Relaxed crystal structures

YTi5N4 (C2/m), relaxed in r2SCAN:
{"group": "C2/m", "cell": {"a": 13.218, "b": 3.09, "c": 6.305, "beta": 105.55}, "sites": [["Y", "2a", 0, 0, 0], ["Ti", "2c", 0, 0, 0.5], ["Ti", "4i", 0.3237, 0, 0.6795], ["Ti", "4i", 0.335, 0, 0.1463], ["N", "4i", 0.1778, 0, 0.0945], ["N", "4i", 0.4924, 0, 0.7188]]}

YHf5N4 (C2/m), relaxed in r2SCAN:
{"group": "C2/m", "cell": {"a": 13.851, "b": 3.271, "c": 6.624, "beta": 104.65}, "sites": [["Y", "2a", 0, 0, 0], ["Hf", "2c", 0, 0, 0.5], ["Hf", "4i", 0.3263, 0, 0.6782], ["Hf", "4i", 0.3366, 0, 0.1541], ["N", "4i", 0.173, 0, 0.0866], ["N", "4i", 0.4941, 0, 0.7306]]}

YHf5N4 (C2/m), relaxed in r2SCANh:
{"group": "C2/m", "cell": {"a": 13.823, "b": 3.269, "c": 6.629, "beta": 104.69}, "sites": [["Y", "2a", 0, 0, 0], ["Hf", "2c", 0, 0, 0.5], ["Hf", "4i", 0.326, 0, 0.6792], ["Hf", "4i", 0.3366, 0, 0.1532], ["N", "4i", 0.1728, 0, 0.0867], ["N", "4i", 0.494, 0, 0.7303]]}

YZr5N4 (C2/m), relaxed in r2SCANh:
{"group": "C2/m", "cell": {"a": 14.025, "b": 3.315, "c": 6.702, "beta": 104.61}, "sites": [["Y", "2a", 0, 0, 0], ["Zr", "2c", 0, 0, 0.5], ["Zr", "4i", 0.3282, 0, 0.6827], ["Zr", "4i", 0.3362, 0, 0.1503], ["N", "4i", 0.1718, 0, 0.0876], ["N", "4i", 0.4946, 0, 0.7334]]}
